Relaxed structures: Fm-3m KF(100) on C2/m Sc2Si2O7(110)

7 cells of KF(100) on 4 of Sc2Si2O7(110), with [001] along [1-10]; the film is strained by +1.6% and +0.3% in the plane and −0.1% along its normal. The learned potential PET-MAD placed the film on the substrate, for up to three pairs of terminations. DFT then relaxed up to 6 Å on each side of the interface, with the rest of the substrate held and the rest of the film rigid, and the same atoms of each slab alone.

The interface (49 F, 49 K, 112 O, 32 Sc and 32 Si atoms), relaxed in r2SCAN+rVV10:
274
Lattice="-0.7165 5.3045 0 -18.724 0 0 0 0 51.2" pbc="T T F"
O -14.44 2.594 6.768
O -9.759 2.594 6.768
O -5.078 2.594 6.768
O -0.397 2.594 6.768
O -16.097 0.288 7.003
O -11.416 0.288 7.003
O -6.735 0.288 7.003
O -2.054 0.288 7.003
Sc -17.697 3.838 7.439
Sc -13.016 3.838 7.439
Sc -8.335 3.838 7.439
Sc -3.654 3.838 7.439
Si -15.34 1.568 7.649
Si -10.659 1.568 7.649
Si -5.978 1.568 7.649
Si -1.297 1.568 7.649
O -16.446 2.558 8.416
O -11.765 2.558 8.416
O -7.084 2.558 8.416
O -2.403 2.558 8.416
O -14.374 1.012 8.85
O -9.693 1.012 8.85
O -5.012 1.012 8.85
O -0.331 1.012 8.85
O -18.337 4.141 9.303
O -13.656 4.141 9.303
O -8.975 4.141 9.303
O -4.294 4.141 9.303
Si -18.51 0.021 9.995
Si -13.829 0.021 9.995
Si -9.148 0.021 9.995
Si -4.467 0.021 9.995
Sc -16.928 2.886 10.434
Sc -12.247 2.886 10.434
Sc -7.566 2.886 10.434
Sc -2.885 2.886 10.434
O -15.808 4.656 10.776
O -11.127 4.656 10.776
O -6.446 4.656 10.776
O -1.765 4.656 10.776
O -17.593 0.978 10.945
O -12.912 0.978 10.945
O -8.231 0.978 10.945
O -3.55 0.978 10.945
O -15.531 2.13 11.926
O -10.85 2.13 11.926
O -6.169 2.13 11.926
O -1.488 2.13 11.926
O -18.064 3.803 11.927
O -13.383 3.803 11.927
O -8.702 3.803 11.927
O -4.021 3.803 11.927
Sc -16.193 0.199 12.357
Sc -11.512 0.199 12.357
Sc -6.831 0.199 12.357
Sc -2.15 0.199 12.357
Si -14.602 3.158 12.791
Si -9.921 3.158 12.791
Si -5.24 3.158 12.791
Si -0.559 3.158 12.791
O -15.531 4.277 13.531
O -10.85 4.277 13.531
O -6.169 4.277 13.531
O -1.488 4.277 13.531
O -18.533 2.305 13.931
O -13.852 2.305 13.931
O -9.171 2.305 13.931
O -4.49 2.305 13.931
O -16.855 0.332 14.331
O -12.174 0.332 14.331
O -7.492 0.332 14.331
O -2.812 0.332 14.331
Si -17.783 1.452 15.072
Si -13.102 1.452 15.072
Si -8.421 1.452 15.072
Si -3.74 1.452 15.072
Sc -16.193 4.41 15.505
Sc -11.512 4.41 15.505
Sc -6.831 4.41 15.505
Sc -2.15 4.41 15.505
O -14.321 0.806 15.936
O -9.64 0.806 15.936
O -4.959 0.806 15.936
O -0.278 0.806 15.936
O -16.855 2.479 15.937
O -12.174 2.479 15.937
O -7.492 2.479 15.937
O -2.812 2.479 15.937
O -14.814 3.63 17.014
O -10.133 3.63 17.014
O -5.452 3.63 17.014
O -0.771 3.63 17.014
O -17.348 5.303 17.015
O -12.667 5.303 17.015
O -7.986 5.303 17.015
O -3.305 5.303 17.015
Sc -15.476 1.7 17.445
Sc -10.795 1.7 17.445
Sc -6.114 1.7 17.445
Sc -1.433 1.7 17.445
Si -18.566 4.657 17.879
Si -13.885 4.657 17.879
Si -9.204 4.657 17.879
Si -4.523 4.657 17.879
O -18.779 0.473 18.619
O -14.098 0.473 18.619
O -9.417 0.473 18.619
O -4.736 0.473 18.619
O -17.817 3.804 19.019
O -13.136 3.804 19.019
O -8.455 3.804 19.019
O -3.774 3.804 19.019
O -16.138 1.832 19.419
O -11.457 1.832 19.419
O -6.776 1.832 19.419
O -2.095 1.832 19.419
Si -17.067 2.951 20.16
Si -12.386 2.951 20.16
Si -7.705 2.951 20.16
Si -3.024 2.951 20.16
Sc -14.76 0.605 20.593
Sc -10.079 0.605 20.593
Sc -5.397 0.605 20.593
Sc -0.717 0.605 20.593
O -18.279 2.305 21.025
O -13.602 2.308 21.023
O -8.92 2.31 21.025
O -4.233 2.299 21.018
O -16.13 3.962 21.032
O -11.453 3.965 21.033
O -6.77 3.964 21.03
O -2.088 3.958 21.037
O -18.771 5.141 22.003
O -4.729 5.14 21.992
O -14.091 5.153 22.019
O -9.419 5.16 22.006
O -1.815 1.442 22.189
O -15.867 1.458 22.186
O -11.185 1.471 22.178
O -6.508 1.469 22.162
Sc -14.722 3.219 22.515
Sc -10.033 3.224 22.513
Sc -5.346 3.206 22.5
Sc -0.677 3.209 22.517
Si -7.783 0.826 22.948
Si -17.143 0.801 22.958
Si -12.46 0.826 22.959
Si -3.096 0.788 22.954
O -18.021 1.956 23.701
O -13.333 1.992 23.693
O -8.643 1.984 23.707
O -3.961 1.953 23.689
O -3.295 5.017 24.049
O -7.927 5.074 24.029
O -17.321 5.057 24.064
O -12.626 5.114 24.087
O -5.905 3.437 24.484
O -15.218 3.542 24.522
O -1.195 3.503 24.519
O -10.523 3.579 24.51
Si -16.338 4.529 25.236
Si -6.949 4.505 25.176
Si -2.319 4.489 25.227
Si -11.627 4.574 25.236
Sc -18.727 2.282 25.614
Sc -14.015 2.33 25.613
Sc -4.684 2.255 25.607
Sc -9.33 2.384 25.637
O -5.381 0.389 25.838
O -0.839 0.44 25.895
O -14.851 0.482 25.901
O -10.128 0.513 25.911
O -17.201 3.535 26.182
O -3.168 3.506 26.198
O -12.49 3.586 26.186
O -7.825 3.651 26.225
F -5.118 2.248 27.667
F -0.37 2.386 27.713
F -14.316 2.477 27.713
F -9.646 2.587 27.676
K -8.956 0.041 28.159
K -5.615 4.681 28.2
K -14.546 5.155 28.249
K -0.752 4.976 28.282
K -2.78 2.312 28.587
K -16.683 2.531 28.586
K -11.897 2.712 28.626
F -11.373 0.044 28.931
F -17.026 5.226 28.908
F -3.239 5.044 28.959
F -8.368 0.836 31.142
F -6.223 4.083 31.116
K -5.792 1.436 31.182
K -8.802 3.486 31.208
F -13.692 0.165 31.281
K -11.055 0.452 31.311
F -3.205 1.899 31.29
K -0.555 2.096 31.272
F -16.673 2.493 31.281
K -14.063 2.814 31.292
F -11.408 3.086 31.286
K -3.543 4.521 31.32
F -0.905 4.741 31.271
K -17.024 5.139 31.331
K -13.682 0.196 33.892
F -11.058 0.575 33.892
K -8.434 0.954 33.892
F -5.811 1.333 33.892
K -3.187 1.711 33.892
F -0.563 2.09 33.892
K -16.664 2.469 33.892
F -14.04 2.848 33.892
K -11.416 3.227 33.892
F -8.793 3.606 33.892
K -6.169 3.985 33.892
F -3.545 4.364 33.892
K -0.921 4.742 33.892
F -17.022 5.121 33.892
F -13.682 0.196 36.528
K -11.058 0.575 36.528
F -8.434 0.954 36.528
K -5.811 1.333 36.528
F -3.187 1.711 36.528
K -0.563 2.09 36.528
F -16.664 2.469 36.528
K -14.04 2.848 36.528
F -11.416 3.227 36.528
K -8.793 3.606 36.528
F -6.169 3.985 36.528
K -3.545 4.364 36.528
F -0.921 4.742 36.528
K -17.022 5.121 36.528
K -13.682 0.196 39.163
F -11.058 0.575 39.163
K -8.434 0.954 39.163
F -5.811 1.333 39.163
K -3.187 1.711 39.163
F -0.563 2.09 39.163
K -16.664 2.469 39.163
F -14.04 2.848 39.163
K -11.416 3.227 39.163
F -8.793 3.606 39.163
K -6.169 3.985 39.163
F -3.545 4.364 39.163
K -0.921 4.742 39.163
F -17.022 5.121 39.163
F -13.681 0.199 41.813
K -11.049 0.582 41.801
F -8.434 0.957 41.813
K -5.801 1.34 41.801
F -3.186 1.715 41.813
K -0.554 2.098 41.801
F -16.663 2.472 41.813
K -14.031 2.856 41.801
F -11.416 3.23 41.813
K -8.783 3.613 41.801
F -6.168 3.988 41.813
K -3.536 4.371 41.801
F -0.921 4.746 41.813
K -17.013 5.129 41.801
K -13.683 0.195 44.439
F -11.06 0.573 44.418
K -8.435 0.953 44.439
F -5.813 1.331 44.418
K -3.188 1.711 44.439
F -0.565 2.088 44.418
K -16.665 2.469 44.439
F -14.042 2.846 44.418
K -11.417 3.227 44.439
F -8.795 3.604 44.418
K -6.17 3.984 44.439
F -3.547 4.362 44.418
K -0.922 4.742 44.439
F -17.024 5.12 44.418

The strained slab of Fm-3m KF(100) alone (49 F and 49 K atoms), relaxed in r2SCAN+rVV10:
98
Lattice="-0.7165 5.3045 0 -18.724 0 0 0 0 30.24" pbc="T T F"
K -13.677 0.201 7.208
F -11.054 0.58 7.226
K -8.429 0.959 7.208
F -5.806 1.337 7.226
K -3.182 1.717 7.208
F -0.559 2.095 7.226
K -16.659 2.474 7.208
F -14.035 2.853 7.226
K -11.411 3.232 7.208
F -8.788 3.611 7.226
K -6.164 3.99 7.208
F -3.541 4.369 7.226
K -0.916 4.748 7.208
F -17.017 5.126 7.226
F -13.677 0.201 9.841
K -11.053 0.58 9.85
F -8.43 0.959 9.841
K -5.805 1.338 9.85
F -3.183 1.717 9.841
K -0.558 2.096 9.85
F -16.659 2.475 9.841
K -14.034 2.853 9.85
F -11.412 3.232 9.841
K -8.787 3.611 9.85
F -6.164 3.99 9.841
K -3.54 4.369 9.85
F -0.917 4.748 9.841
K -17.016 5.127 9.85
K -13.676 0.201 12.484
F -11.052 0.58 12.484
K -8.429 0.959 12.484
F -5.805 1.338 12.484
K -3.181 1.716 12.484
F -0.558 2.095 12.484
K -16.658 2.474 12.484
F -14.034 2.853 12.484
K -11.411 3.232 12.484
F -8.787 3.611 12.484
K -6.163 3.99 12.484
F -3.539 4.369 12.484
K -0.916 4.748 12.484
F -17.016 5.127 12.484
F -13.676 0.201 15.12
K -11.052 0.58 15.12
F -8.429 0.959 15.12
K -5.805 1.338 15.12
F -3.181 1.716 15.12
K -0.558 2.095 15.12
F -16.658 2.474 15.12
K -14.034 2.853 15.12
F -11.411 3.232 15.12
K -8.787 3.611 15.12
F -6.163 3.99 15.12
K -3.539 4.369 15.12
F -0.916 4.748 15.12
K -17.016 5.127 15.12
K -13.676 0.201 17.756
F -11.052 0.58 17.756
K -8.429 0.959 17.756
F -5.805 1.338 17.756
K -3.181 1.716 17.756
F -0.558 2.095 17.756
K -16.658 2.474 17.756
F -14.034 2.853 17.756
K -11.411 3.232 17.756
F -8.787 3.611 17.756
K -6.163 3.99 17.756
F -3.539 4.369 17.756
K -0.916 4.748 17.756
F -17.016 5.127 17.756
F -13.675 0.204 20.405
K -11.043 0.587 20.394
F -8.428 0.962 20.405
K -5.796 1.345 20.394
F -3.181 1.72 20.405
K -0.548 2.103 20.394
F -16.657 2.478 20.405
K -14.025 2.861 20.394
F -11.41 3.235 20.405
K -8.778 3.619 20.394
F -6.162 3.993 20.405
K -3.53 4.376 20.394
F -0.915 4.751 20.405
K -17.007 5.134 20.394
K -13.677 0.201 23.032
F -11.054 0.578 23.01
K -8.43 0.958 23.032
F -5.807 1.336 23.01
K -3.182 1.716 23.032
F -0.56 2.093 23.01
K -16.659 2.474 23.032
F -14.036 2.851 23.01
K -11.412 3.232 23.032
F -8.789 3.609 23.01
K -6.164 3.989 23.032
F -3.542 4.367 23.01
K -0.917 4.747 23.032
F -17.018 5.125 23.01
